Relaxed crystal structures

Y2WN4 (Fd-3m), relaxed in r2SCAN:
{"group": "Fd-3m", "origin": 2, "cell": {"a": 9.26}, "sites": [["W", "8a", 0.125, 0.125, 0.125], ["Y", "16d", 0.5, 0.5, 0.5], ["N", "32e", 0.2433, 0.2433, 0.2433]]}

Y2MgO4 (Fd-3m), relaxed in r2SCAN:
{"group": "Fd-3m", "origin": 2, "cell": {"a": 9.292}, "sites": [["Mg", "8a", 0.125, 0.125, 0.125], ["Y", "16d", 0.5, 0.5, 0.5], ["O", "32e", 0.2555, 0.2555, 0.2555]]}
